Relaxed structures from a DFT study of Ag substituting for Ni at the (110) twin boundary in MnP-type NiSi

They can include metastable forms and reference structures, such as a clean host or a free molecule. Learned potentials proposed many of the starting structures, and made any amorphous part.

A periodic cell (72 Ni and 72 Si atoms), relaxed in r2SCAN with the first 24 atoms held:
144
Lattice="5.5689 6.1081 0 -5.5689 6.1081 0 0 0 25.0817" pbc="T T T"
Ni -0.311 5.533 0.007
Ni -0.311 11.641 0.007
Si -0.963 3.313 0.412
Si -0.963 9.421 0.412
Si -1.763 7.01 0.972
Si 3.806 7.011 0.972
Ni 0.387 1.621 1.335
Ni -2.457 4.832 1.305
Ni 3.112 4.832 1.305
Ni 0.387 7.729 1.335
Si -4.619 5.471 1.932
Si 0.95 5.47 1.932
Si -1.834 2.417 23.15
Si -1.834 8.524 23.15
Ni -2.398 4.675 23.747
Ni 3.171 4.675 23.747
Ni 0.327 1.778 23.777
Ni 0.327 7.886 23.777
Si 1.022 3.957 24.109
Si 1.022 10.065 24.109
Si -3.747 6.367 24.67
Si 1.822 6.367 24.67
Ni -3.096 8.587 25.075
Ni 2.473 8.587 25.075
Si 1.89 3.082 2.24
Si 1.89 9.191 2.24
Ni -0.345 3.76 2.735
Ni -0.345 9.869 2.735
Ni -3.112 6.9 2.864
Ni 2.457 6.9 2.864
Si -0.904 1.533 3.274
Si -0.904 7.642 3.274
Si -1.852 5.166 3.637
Si 3.717 5.166 3.637
Ni -2.44 2.941 4.199
Ni -5.224 5.921 4.165
Ni 0.345 5.921 4.165
Ni -2.44 9.049 4.199
Si 0.943 3.663 4.654
Si 0.943 9.771 4.653
Si -3.71 7.339 5.091
Si 1.859 7.339 5.091
Ni -0.339 1.963 5.535
Ni -0.34 8.071 5.534
Ni -3.12 5.081 5.583
Ni 2.449 5.081 5.584
Si -0.922 5.798 6.075
Si 4.647 5.797 6.075
Si -1.861 3.36 6.465
Si -1.861 9.468 6.465
Ni 0.338 4.076 6.957
Ni -2.442 7.195 7.006
Ni 3.126 7.195 7.005
Ni 0.338 10.184 6.956
Si 0.927 1.818 7.449
Si 0.927 7.926 7.449
Si -3.725 5.494 7.887
Si 1.844 5.494 7.887
Ni -0.342 6.216 8.342
Ni 5.227 6.216 8.341
Ni 2.442 3.237 8.376
Ni 2.442 9.344 8.376
Si -0.93 3.99 8.904
Si -0.93 10.099 8.903
Si -1.878 7.624 9.266
Si 3.692 7.624 9.266
Ni 0.331 2.257 9.677
Ni 0.33 8.365 9.677
Ni -2.437 5.396 9.806
Ni 3.133 5.396 9.806
Si -4.672 6.075 10.3
Si 0.897 6.075 10.3
Si 1.837 3.688 10.61
Si 1.837 9.796 10.61
Ni -0.324 4.324 11.236
Ni -3.167 7.536 11.205
Ni 2.401 7.536 11.204
Ni -0.324 10.432 11.235
Si -1.02 2.146 11.568
Si -1.02 8.254 11.568
Si -1.819 5.844 12.128
Si 3.749 5.844 12.128
Ni 0.313 0.57 12.546
Ni -2.471 3.625 12.533
Ni 3.098 3.625 12.533
Ni 0.313 6.679 12.545
Si 0.965 2.791 12.954
Si 0.965 8.899 12.953
Si -3.802 5.202 13.514
Si 1.766 5.202 13.514
Ni -3.107 7.38 13.847
Ni 2.461 7.38 13.846
Ni -0.383 4.485 13.878
Ni -0.382 10.594 13.877
Si -0.945 6.743 14.472
Si 4.623 6.743 14.472
Si -1.887 3.023 14.78
Si -1.886 9.131 14.78
Ni 0.35 2.345 15.276
Ni 0.35 8.453 15.276
Ni -2.452 5.315 15.405
Ni 3.117 5.314 15.405
Si 0.909 4.573 15.816
Si 0.909 10.681 15.815
Si -3.714 7.046 16.178
Si 1.855 7.046 16.178
Ni 2.444 3.163 16.74
Ni -0.342 6.293 16.707
Ni 5.227 6.293 16.707
Ni 2.444 9.272 16.74
Si -0.939 2.442 17.194
Si -0.939 8.55 17.194
Si -1.856 4.873 17.633
Si 3.713 4.873 17.633
Ni 0.343 4.142 18.076
Ni -2.445 7.132 18.125
Ni 3.123 7.131 18.125
Ni 0.343 10.251 18.075
Si -4.643 6.415 18.616
Si 0.925 6.414 18.616
Si 1.863 2.745 19.006
Si 1.863 8.853 19.006
Ni -0.335 2.027 19.498
Ni -3.123 5.017 19.548
Ni 2.446 5.017 19.547
Ni -0.335 8.136 19.498
Si -0.924 4.286 19.99
Si -0.924 10.394 19.99
Si -1.841 6.718 20.429
Si 3.728 6.718 20.429
Ni -2.438 2.867 20.916
Ni -5.224 5.996 20.883
Ni 0.345 5.996 20.883
Ni -2.438 8.975 20.916
Si 0.933 2.113 21.445
Si 0.934 8.222 21.445
Si -3.689 4.587 21.808
Si 1.88 4.587 21.808
Ni -0.328 3.846 22.218
Ni -0.328 9.954 22.218
Ni -3.131 6.815 22.347
Ni 2.438 6.815 22.347
Si -0.894 6.136 22.843
Si 4.675 6.136 22.843

A slab (72 Ni and 72 Si atoms), relaxed in r2SCAN with the first 24 atoms held:
144
Lattice="5.5689 6.1081 0 -5.5689 6.1081 0 0 0 37.12" pbc="T T F"
Si -1.821 2.359 17.306
Si -1.821 8.467 17.306
Ni 0.339 1.717 17.931
Ni -2.386 4.613 17.909
Ni 3.183 4.613 17.909
Ni 0.339 7.825 17.931
Si 1.032 3.9 18.268
Si 1.032 10.008 18.268
Si -3.737 6.305 18.835
Si 1.832 6.305 18.835
Ni -0.304 5.476 19.247
Ni -3.089 8.527 19.225
Ni 2.48 8.527 19.225
Ni -0.304 11.584 19.247
Si -0.96 3.261 19.644
Si -0.96 9.369 19.644
Si -1.754 6.962 20.218
Si 3.815 6.962 20.218
Ni -2.452 4.786 20.535
Ni 3.116 4.786 20.535
Ni 0.395 1.574 20.56
Ni 0.395 7.682 20.56
Si -4.607 5.431 21.174
Si 0.962 5.431 21.174
Si -1.674 5.72 6.494
Si 3.893 5.719 6.493
Ni 0.268 0.672 6.891
Ni -2.463 3.633 6.947
Ni 3.104 3.633 6.947
Ni 0.27 6.781 6.894
Si 0.976 2.789 7.092
Si 0.977 8.897 7.091
Si -3.852 5.225 7.543
Si 1.717 5.224 7.544
Ni -3.094 7.36 8.024
Ni 2.475 7.36 8.024
Ni -0.344 4.453 8.075
Ni -0.344 10.561 8.074
Si -0.964 6.742 8.695
Si 4.605 6.743 8.695
Si -1.856 2.972 8.981
Si -1.855 9.081 8.98
Ni 0.364 2.303 9.466
Ni -2.449 5.246 9.478
Ni 3.12 5.246 9.478
Ni 0.364 8.411 9.465
Si 0.939 4.538 9.975
Si 0.938 10.646 9.975
Si -3.678 6.994 10.338
Si 1.891 6.995 10.338
Ni 2.453 3.131 10.92
Ni -0.329 6.242 10.875
Ni 5.239 6.242 10.875
Ni 2.452 9.239 10.92
Si -0.924 2.395 11.38
Si -0.924 8.503 11.38
Si -1.855 4.845 11.765
Si 3.714 4.845 11.765
Ni 0.35 4.105 12.252
Ni -2.435 7.096 12.318
Ni 3.133 7.096 12.318
Ni 0.35 10.213 12.252
Si -4.624 6.37 12.771
Si 0.945 6.37 12.771
Si 1.857 2.697 13.177
Si 1.857 8.805 13.178
Ni -0.327 1.974 13.665
Ni -3.113 4.958 13.699
Ni 2.455 4.958 13.698
Ni -0.327 8.081 13.664
Si -0.922 4.231 14.151
Si -0.922 10.339 14.152
Si -1.833 6.657 14.598
Si 3.735 6.657 14.598
Ni -5.214 5.935 15.037
Ni 0.355 5.936 15.037
Ni -2.429 2.81 15.074
Ni -2.43 8.918 15.074
Si 0.943 2.055 15.608
Si 0.943 8.164 15.608
Si -3.676 4.532 15.966
Si 1.893 4.532 15.966
Ni -0.319 3.791 16.379
Ni -0.318 9.898 16.38
Ni -3.121 6.758 16.514
Ni 2.447 6.759 16.514
Si -0.886 6.076 17
Si 4.683 6.076 17
Si 1.897 3.034 21.467
Si 1.897 9.142 21.468
Ni -0.342 3.724 21.955
Ni -0.342 9.831 21.956
Ni -3.105 6.86 22.112
Ni 2.463 6.86 22.112
Si -0.892 1.494 22.506
Si -0.891 7.603 22.507
Si -1.838 5.129 22.864
Si 3.731 5.129 22.864
Ni -2.436 2.901 23.431
Ni -5.216 5.882 23.407
Ni 0.353 5.882 23.407
Ni -2.436 9.009 23.431
Si 0.953 3.627 23.863
Si 0.953 9.736 23.864
Si -3.719 7.315 24.341
Si 1.851 7.314 24.341
Ni -0.333 1.935 24.758
Ni -3.113 5.062 24.792
Ni 2.456 5.061 24.792
Ni -0.333 8.043 24.758
Si -0.927 5.799 25.322
Si 4.643 5.799 25.324
Si -1.861 3.339 25.685
Si -1.86 9.447 25.685
Ni 0.349 4.076 26.115
Ni 0.35 10.184 26.117
Ni -2.436 7.199 26.232
Ni 3.132 7.198 26.233
Si 0.909 1.817 26.721
Si 0.908 7.924 26.721
Si -3.727 5.487 27.082
Si 1.84 5.487 27.08
Ni 2.439 3.238 27.599
Ni -0.317 6.191 27.61
Ni 5.253 6.191 27.612
Ni 2.439 9.347 27.601
Si -0.971 3.975 27.993
Si -0.972 10.084 27.993
Si -1.796 7.627 28.52
Si 3.775 7.629 28.521
Ni 0.312 2.349 28.91
Ni -2.43 5.445 28.913
Ni 3.138 5.448 28.908
Ni 0.309 8.458 28.91
Si -4.501 6.297 29.512
Si 1.066 6.297 29.511
Si 1.752 3.907 29.873
Si 1.747 10.015 29.875
Ni -0.296 4.684 30.008
Ni -0.299 10.798 30.006
Ni -3.198 7.907 30.161
Ni 2.368 7.907 30.157
Si -1.516 3.05 30.624
Si -1.508 9.154 30.62

A slab (1 Ag, 71 Ni and 72 Si atoms), relaxed in r2SCAN with the first 24 atoms held:
144
Lattice="5.5689 6.1081 0 -5.5689 6.1081 0 0 0 37.12" pbc="T T F"
Si -1.821 2.359 17.306
Si -1.821 8.467 17.306
Ni 0.339 1.717 17.931
Ni -2.386 4.613 17.909
Ni 3.183 4.613 17.909
Ni 0.339 7.825 17.931
Si 1.032 3.9 18.268
Si 1.032 10.008 18.268
Si -3.737 6.305 18.835
Si 1.832 6.305 18.835
Ni -0.304 5.476 19.248
Ni -3.089 8.527 19.225
Ni 2.48 8.527 19.225
Ni -0.304 11.584 19.248
Si -0.96 3.261 19.644
Si -0.96 9.369 19.644
Si -1.754 6.962 20.218
Si 3.815 6.962 20.218
Ni -2.452 4.786 20.535
Ni 3.117 4.786 20.535
Ni 0.395 1.574 20.56
Ni 0.395 7.682 20.56
Si -4.607 5.432 21.175
Si 0.962 5.431 21.175
Si -1.678 5.715 6.49
Si 3.891 5.715 6.491
Ni 0.268 0.666 6.888
Ni -2.466 3.627 6.942
Ni 3.103 3.627 6.942
Ni 0.267 6.774 6.888
Si 0.972 2.783 7.089
Si 0.972 8.891 7.088
Si -3.854 5.218 7.542
Si 1.714 5.218 7.542
Ni -3.097 7.355 8.02
Ni 2.472 7.356 8.02
Ni -0.347 4.448 8.071
Ni -0.347 10.556 8.071
Si -0.966 6.739 8.691
Si 4.603 6.74 8.691
Si -1.859 2.969 8.978
Si -1.859 9.077 8.978
Ni 0.361 2.3 9.463
Ni -2.452 5.244 9.476
Ni 3.117 5.244 9.476
Ni 0.361 8.408 9.463
Si 0.935 4.535 9.973
Si 0.935 10.643 9.973
Si -3.68 6.993 10.335
Si 1.888 6.993 10.336
Ni 2.45 3.129 10.918
Ni -0.332 6.241 10.872
Ni 5.237 6.241 10.872
Ni 2.45 9.237 10.918
Si -0.926 2.394 11.378
Si -0.926 8.502 11.378
Si -1.857 4.843 11.763
Si 3.712 4.843 11.763
Ni 0.348 4.103 12.25
Ni -2.438 7.094 12.316
Ni 3.131 7.094 12.316
Ni 0.348 10.212 12.25
Si -4.627 6.369 12.77
Si 0.942 6.369 12.77
Si 1.857 2.697 13.176
Si 1.856 8.805 13.176
Ni -0.329 1.974 13.664
Ni -3.115 4.958 13.698
Ni 2.454 4.957 13.698
Ni -0.329 8.082 13.664
Si -0.923 4.232 14.15
Si -0.923 10.34 14.151
Si -1.835 6.657 14.596
Si 3.734 6.657 14.596
Ni -5.215 5.936 15.037
Ni 0.354 5.936 15.037
Ni -2.43 2.81 15.074
Ni -2.43 8.919 15.074
Si 0.942 2.056 15.607
Si 0.942 8.164 15.608
Si -3.677 4.532 15.966
Si 1.892 4.532 15.966
Ni -0.319 3.791 16.379
Ni -0.319 9.899 16.38
Ni -3.121 6.759 16.513
Ni 2.447 6.759 16.513
Si -0.886 6.076 16.999
Si 4.683 6.076 17
Si 1.894 3.037 21.46
Si 1.899 9.143 21.471
Ni -0.347 3.725 21.952
Ni -0.338 9.833 21.961
Ni -3.105 6.861 22.106
Ni 2.464 6.861 22.119
Si -0.894 1.496 22.507
Si -0.888 7.601 22.504
Si -1.838 5.132 22.866
Si 3.734 5.132 22.867
Ni -2.435 2.904 23.436
Ni -5.219 5.885 23.413
Ni 0.356 5.89 23.412
Ni -2.43 9.014 23.413
Si 0.958 3.627 23.846
Si 0.964 9.739 23.868
Si -3.715 7.322 24.328
Si 1.86 7.319 24.365
Ni -0.34 1.939 24.748
Ni -3.112 5.071 24.793
Ni 2.454 5.066 24.787
Ni -0.32 8.047 24.752
Si -0.942 5.806 25.317
Si 4.646 5.822 25.35
Si -1.82 9.472 25.643
Si -1.871 3.34 25.706
Ni 0.331 4.075 26.08
Ni 0.375 10.212 26.119
Ni -2.429 7.227 26.215
Ni 3.123 7.203 26.277
Si 0.933 1.817 26.677
Si 0.874 7.973 26.764
Si 1.752 5.527 27.035
Si -3.661 5.48 27.109
Ni 2.433 3.282 27.494
Ni 5.321 6.219 27.633
Ni -0.384 6.253 27.606
Ni 2.457 9.353 27.647
Si -0.903 3.987 28.017
Si -0.982 10.108 27.985
Si 3.845 7.673 28.549
Si -2.034 7.665 28.632
Ni 3.129 5.537 28.762
Ni 0.425 2.327 28.862
Ni -2.38 5.386 28.998
Ni 0.18 8.435 28.956
Si 1.063 6.235 29.487
Si -4.359 6.397 29.539
Si 2.029 3.729 29.784
Si 1.606 10.03 29.89
Ni -0.368 10.941 29.965
Ni -0.067 4.462 30.076
Ni 2.323 7.934 30.088
Si -1.665 3.198 30.637
Si -1.477 9.131 30.745
Ag -1.03 6.692 31.04

A slab (1 Ag, 71 Ni and 72 Si atoms), relaxed in r2SCAN with the first 24 atoms held:
144
Lattice="5.5689 6.1081 0 -5.5689 6.1081 0 0 0 37.12" pbc="T T F"
Si -1.821 2.359 17.306
Si -1.821 8.467 17.306
Ni 0.339 1.717 17.931
Ni -2.386 4.613 17.909
Ni 3.183 4.613 17.909
Ni 0.339 7.825 17.931
Si 1.032 3.9 18.268
Si 1.032 10.008 18.268
Si -3.737 6.305 18.835
Si 1.832 6.305 18.835
Ni -0.304 5.476 19.248
Ni -3.089 8.527 19.225
Ni 2.48 8.527 19.225
Ni -0.304 11.584 19.248
Si -0.96 3.261 19.644
Si -0.96 9.369 19.644
Si -1.754 6.962 20.218
Si 3.815 6.962 20.218
Ni -2.452 4.786 20.535
Ni 3.117 4.786 20.535
Ni 0.395 1.574 20.56
Ni 0.395 7.682 20.56
Si -4.607 5.432 21.175
Si 0.962 5.431 21.175
Si -1.678 5.714 6.491
Si 3.891 5.713 6.491
Ni 0.268 0.664 6.888
Ni -2.466 3.626 6.942
Ni 3.103 3.626 6.942
Ni 0.268 6.772 6.888
Si 0.973 2.782 7.088
Si 0.973 8.89 7.088
Si -3.854 5.217 7.542
Si 1.715 5.217 7.542
Ni -3.096 7.354 8.02
Ni 2.473 7.354 8.02
Ni -0.346 4.447 8.071
Ni -0.346 10.555 8.071
Si -0.966 6.738 8.691
Si 4.603 6.738 8.691
Si -1.859 2.967 8.978
Si -1.859 9.075 8.978
Ni 0.361 2.299 9.463
Ni -2.451 5.242 9.475
Ni 3.118 5.242 9.475
Ni 0.361 8.407 9.463
Si 0.935 4.534 9.973
Si 0.936 10.642 9.973
Si -3.68 6.992 10.335
Si 1.889 6.992 10.335
Ni 2.45 3.128 10.918
Ni -0.331 6.24 10.872
Ni 5.237 6.24 10.872
Ni 2.45 9.236 10.918
Si -0.925 2.393 11.378
Si -0.925 8.501 11.379
Si -1.857 4.843 11.763
Si 3.712 4.843 11.763
Ni 0.348 4.103 12.251
Ni -2.437 7.093 12.316
Ni 3.132 7.093 12.316
Ni 0.348 10.211 12.25
Si -4.627 6.368 12.77
Si 0.942 6.369 12.77
Si 1.857 2.696 13.176
Si 1.857 8.804 13.176
Ni -0.328 1.973 13.664
Ni -3.115 4.957 13.698
Ni 2.454 4.957 13.698
Ni -0.328 8.081 13.664
Si -0.923 4.231 14.151
Si -0.923 10.34 14.151
Si -1.835 6.657 14.596
Si 3.734 6.657 14.596
Ni -5.215 5.936 15.037
Ni 0.354 5.936 15.037
Ni -2.43 2.81 15.074
Ni -2.43 8.919 15.074
Si 0.942 2.056 15.608
Si 0.942 8.164 15.608
Si -3.677 4.532 15.966
Si 1.892 4.532 15.966
Ni -0.319 3.791 16.38
Ni -0.319 9.899 16.379
Ni -3.122 6.758 16.513
Ni 2.448 6.759 16.513
Si -0.886 6.076 16.999
Si 4.683 6.076 17
Si 1.898 3.035 21.473
Si 1.898 9.143 21.468
Ni -0.341 3.724 21.962
Ni -0.345 9.835 21.952
Ni -3.106 6.862 22.111
Ni 2.462 6.862 22.107
Si -0.892 1.497 22.508
Si -0.895 7.606 22.505
Si -1.839 5.131 22.864
Si 3.728 5.132 22.863
Ni -2.434 2.903 23.439
Ni -5.213 5.888 23.404
Ni 0.349 5.879 23.409
Ni -2.435 9.015 23.44
Si 0.956 3.635 23.874
Si 0.957 9.738 23.851
Si -3.723 7.322 24.337
Si 1.836 7.319 24.325
Ni -0.339 8.043 24.75
Ni -0.335 1.947 24.762
Ni -3.107 5.069 24.792
Ni 2.46 5.068 24.8
Si -0.919 5.803 25.337
Si 4.641 5.805 25.305
Si -1.867 3.352 25.703
Si -1.852 9.451 25.703
Ni 0.354 4.09 26.138
Ni 0.374 10.197 26.08
Ni -2.437 7.198 26.225
Ni 3.123 7.207 26.196
Si 0.916 1.834 26.725
Si 0.89 7.901 26.709
Si -3.717 5.485 27.097
Si 1.889 5.473 27.123
Ni 2.458 3.219 27.628
Ni 5.25 6.209 27.587
Ni 2.402 9.326 27.621
Ni -0.296 6.159 27.652
Si -0.974 3.929 28.028
Si -0.885 10.12 27.959
Si -1.87 7.523 28.503
Si 3.689 7.6 28.465
Ni 0.272 2.263 28.915
Ni 0.238 8.407 28.916
Ni 3.209 5.331 29.006
Ni -2.471 5.36 28.986
Si -4.553 6.163 29.548
Si 1.122 6.254 29.535
Si 1.663 3.83 29.901
Si 1.479 9.993 29.878
Ni -0.316 4.697 30.019
Ni -3.212 7.855 30.182
Ni 2.316 7.958 30.184
Si -1.527 9.435 30.22
Si -1.805 3.369 30.758
Ag 4.578 6.849 30.904

A slab (72 Ni and 72 Si atoms), relaxed in r2SCAN with the first 24 atoms held:
144
Lattice="5.5689 6.1081 0 -5.5689 6.1081 0 0 0 37.12" pbc="T T F"
Si -1.821 2.359 17.306
Si -1.821 8.467 17.306
Ni 0.339 1.717 17.931
Ni -2.386 4.613 17.909
Ni 3.183 4.613 17.909
Ni 0.339 7.825 17.931
Si 1.032 3.9 18.268
Si 1.032 10.008 18.268
Si -3.737 6.305 18.835
Si 1.832 6.305 18.835
Ni -0.304 5.476 19.248
Ni -3.089 8.527 19.225
Ni 2.48 8.527 19.225
Ni -0.304 11.584 19.248
Si -0.96 3.261 19.644
Si -0.96 9.369 19.644
Si -1.754 6.962 20.218
Si 3.815 6.962 20.218
Ni -2.452 4.786 20.535
Ni 3.117 4.786 20.535
Ni 0.395 1.574 20.56
Ni 0.395 7.682 20.56
Si -4.607 5.432 21.175
Si 0.962 5.431 21.175
Si -1.678 5.715 6.491
Si 3.891 5.715 6.491
Ni 0.267 0.666 6.888
Ni -2.466 3.627 6.943
Ni 3.103 3.628 6.943
Ni 0.267 6.774 6.888
Si 0.972 2.783 7.089
Si 0.972 8.891 7.089
Si -3.855 5.219 7.542
Si 1.714 5.219 7.543
Ni -3.097 7.356 8.02
Ni 2.472 7.356 8.02
Ni -0.347 4.448 8.071
Ni -0.347 10.556 8.071
Si -0.966 6.74 8.692
Si 4.603 6.74 8.692
Si -1.86 2.969 8.978
Si -1.859 9.077 8.978
Ni 0.361 2.3 9.463
Ni -2.452 5.244 9.476
Ni 3.117 5.244 9.476
Ni 0.361 8.408 9.464
Si 0.935 4.536 9.973
Si 0.935 10.644 9.973
Si -3.68 6.993 10.336
Si 1.889 6.993 10.336
Ni 2.45 3.13 10.918
Ni -0.332 6.241 10.873
Ni 5.237 6.241 10.873
Ni 2.45 9.238 10.918
Si -0.926 2.394 11.379
Si -0.926 8.502 11.379
Si -1.857 4.844 11.763
Si 3.712 4.844 11.763
Ni 0.348 4.104 12.251
Ni -2.438 7.095 12.316
Ni 3.131 7.095 12.316
Ni 0.348 10.212 12.25
Si -4.627 6.37 12.77
Si 0.942 6.37 12.77
Si 1.856 2.697 13.177
Si 1.857 8.805 13.177
Ni -0.329 1.974 13.664
Ni -3.115 4.958 13.698
Ni 2.454 4.958 13.698
Ni -0.329 8.083 13.665
Si -0.923 4.232 14.151
Si -0.923 10.341 14.151
Si -1.835 6.657 14.597
Si 3.734 6.657 14.597
Ni -5.215 5.937 15.037
Ni 0.354 5.936 15.037
Ni -2.43 2.811 15.074
Ni -2.43 8.919 15.074
Si 0.942 2.056 15.608
Si 0.942 8.164 15.608
Si -3.678 4.532 15.966
Si 1.892 4.533 15.966
Ni -0.319 3.791 16.38
Ni -0.319 9.899 16.379
Ni -3.122 6.759 16.514
Ni 2.447 6.759 16.513
Si -0.886 6.076 16.999
Si 4.683 6.076 16.999
Si 1.899 3.035 21.471
Si 1.895 9.144 21.465
Ni -0.34 3.723 21.963
Ni -0.345 9.834 21.954
Ni -3.105 6.862 22.112
Ni 2.462 6.861 22.108
Si -0.893 1.492 22.504
Si -0.895 7.606 22.508
Si -1.842 5.129 22.868
Si 3.727 5.13 22.867
Ni -2.434 2.902 23.428
Ni -5.213 5.886 23.407
Ni 0.349 5.881 23.406
Ni -2.434 9.014 23.439
Si 0.96 3.632 23.871
Si 0.954 9.733 23.855
Si -3.709 7.312 24.346
Si 1.839 7.317 24.329
Ni -0.328 1.939 24.748
Ni -3.112 5.056 24.8
Ni 2.457 5.063 24.804
Ni -0.339 8.042 24.759
Si -0.922 5.796 25.328
Si 4.644 5.8 25.315
Si -1.848 3.342 25.68
Si -1.861 9.445 25.703
Ni 0.352 4.077 26.134
Ni 0.36 10.185 26.097
Ni -2.43 7.191 26.245
Ni 3.123 7.194 26.201
Si 0.917 1.819 26.717
Si 0.895 7.913 26.724
Si -3.74 5.493 27.095
Si 1.853 5.484 27.116
Ni 2.448 3.225 27.628
Ni -0.313 6.178 27.625
Ni 5.258 6.182 27.601
Ni 2.427 9.339 27.574
Si -0.969 3.927 28.038
Si -0.898 10.113 27.984
Si 3.703 7.598 28.434
Si -1.808 7.603 28.514
Ni 0.324 2.269 28.92
Ni -2.43 5.433 28.904
Ni 3.138 5.318 28.995
Ni 0.305 8.451 28.967
Si -4.455 6.109 29.63
Si 0.994 6.221 29.563
Si 1.661 3.833 29.91
Si 1.854 9.888 29.894
Ni -0.386 4.583 30.095
Ni 2.391 7.772 30.201
Ni -3.146 7.88 30.199
Ni 4.672 6.674 30.287
Si -1.475 9.539 30.274
Si -1.324 2.728 30.776

A slab (1 Ag, 71 Ni and 72 Si atoms), relaxed in r2SCAN with the first 24 atoms held:
144
Lattice="5.5689 6.1081 0 -5.5689 6.1081 0 0 0 37.12" pbc="T T F"
Si -1.821 2.359 17.306
Si -1.821 8.467 17.306
Ni 0.339 1.717 17.931
Ni -2.386 4.613 17.909
Ni 3.183 4.613 17.909
Ni 0.339 7.825 17.931
Si 1.032 3.9 18.268
Si 1.032 10.008 18.268
Si -3.737 6.305 18.835
Si 1.832 6.305 18.835
Ni -0.304 5.476 19.248
Ni -3.089 8.527 19.225
Ni 2.48 8.527 19.225
Ni -0.304 11.584 19.248
Si -0.96 3.261 19.644
Si -0.96 9.369 19.644
Si -1.754 6.962 20.218
Si 3.815 6.962 20.218
Ni -2.452 4.786 20.535
Ni 3.117 4.786 20.535
Ni 0.395 1.574 20.56
Ni 0.395 7.682 20.56
Si -4.607 5.432 21.175
Si 0.962 5.431 21.175
Ag -1.493 8.738 6.334
Si 3.887 5.539 6.523
Si -1.682 5.759 6.481
Ni 0.25 0.589 6.864
Ni -2.429 3.648 6.926
Ni 0.279 6.777 6.907
Si 0.932 2.716 7.137
Si 1.042 8.886 7.055
Si 1.751 5.189 7.481
Si -3.842 5.192 7.573
Ni -0.317 4.455 8.032
Ni -3.119 7.339 8.052
Ni 2.476 7.377 8.06
Ni -0.342 10.518 8.078
Si -0.959 6.715 8.727
Si 4.614 6.742 8.671
Si -1.822 2.976 8.969
Si -1.904 9.096 8.959
Ni 3.121 5.227 9.415
Ni 0.378 2.3 9.486
Ni -2.458 5.238 9.495
Ni 0.352 8.403 9.454
Si 0.94 4.549 9.957
Si 0.928 10.63 9.985
Si 1.896 6.987 10.327
Si -3.686 6.98 10.367
Ni 2.442 3.137 10.924
Ni -0.33 6.244 10.889
Ni 5.234 6.237 10.867
Ni 2.46 9.229 10.905
Si -0.924 2.39 11.386
Si -0.937 8.506 11.367
Si -1.857 4.837 11.773
Si 3.707 4.848 11.752
Ni 0.35 4.104 12.247
Ni 0.347 10.21 12.249
Ni -2.439 7.093 12.326
Ni 3.134 7.094 12.317
Si -4.633 6.365 12.776
Si 0.95 6.372 12.774
Si 1.854 2.697 13.18
Si 1.861 8.81 13.171
Ni -0.328 1.976 13.669
Ni -3.115 4.959 13.707
Ni 2.457 4.957 13.694
Ni -0.328 8.081 13.655
Si -0.921 10.339 14.149
Si -0.922 4.233 14.15
Si -1.831 6.658 14.6
Si 3.734 6.658 14.598
Ni -5.216 5.936 15.04
Ni 0.356 5.936 15.036
Ni -2.43 2.811 15.075
Ni -2.429 8.92 15.073
Si 0.944 2.056 15.611
Si 0.94 8.164 15.604
Si -3.678 4.531 15.969
Si 1.893 4.533 15.965
Ni -0.318 3.791 16.379
Ni -0.319 9.899 16.379
Ni -3.121 6.758 16.514
Ni 2.447 6.76 16.513
Si -0.885 6.076 17
Si 4.682 6.076 17.001
Si 1.897 3.034 21.468
Si 1.897 9.143 21.468
Ni -0.342 3.723 21.957
Ni -0.342 9.832 21.956
Ni -3.106 6.861 22.112
Ni 2.463 6.86 22.112
Si -0.892 1.495 22.507
Si -0.892 7.603 22.506
Si -1.838 5.13 22.864
Si 3.731 5.13 22.864
Ni -2.435 2.902 23.431
Ni -5.216 5.883 23.408
Ni 0.353 5.883 23.407
Ni -2.435 9.01 23.431
Si 0.954 3.628 23.864
Si 0.954 9.736 23.863
Si -3.718 7.316 24.341
Si 1.85 7.316 24.341
Ni -0.333 1.936 24.758
Ni -3.113 5.062 24.791
Ni 2.456 5.062 24.791
Ni -0.333 8.044 24.758
Si -0.927 5.799 25.323
Si 4.642 5.8 25.323
Si -1.86 3.34 25.685
Si -1.86 9.448 25.685
Ni 0.35 4.077 26.116
Ni 0.35 10.185 26.116
Ni -2.436 7.2 26.231
Ni 3.133 7.2 26.231
Si 0.909 1.817 26.721
Si 0.909 7.926 26.721
Si -3.727 5.488 27.081
Si 1.842 5.488 27.081
Ni 2.44 3.239 27.599
Ni -0.316 6.192 27.611
Ni 5.253 6.192 27.611
Ni 2.44 9.347 27.599
Si -0.971 3.976 27.993
Si -0.971 10.084 27.993
Si -1.795 7.629 28.52
Si 3.774 7.629 28.52
Ni 0.311 2.35 28.909
Ni -2.43 5.446 28.91
Ni 3.139 5.446 28.911
Ni 0.311 8.458 28.911
Si -4.501 6.297 29.511
Si 1.067 6.297 29.511
Si 1.749 3.906 29.874
Si 1.751 10.014 29.875
Ni -0.298 4.686 30.008
Ni -0.296 10.795 30.006
Ni -3.199 7.907 30.16
Ni 2.37 7.906 30.159
Si -1.51 3.045 30.623
Si -1.513 9.158 30.622
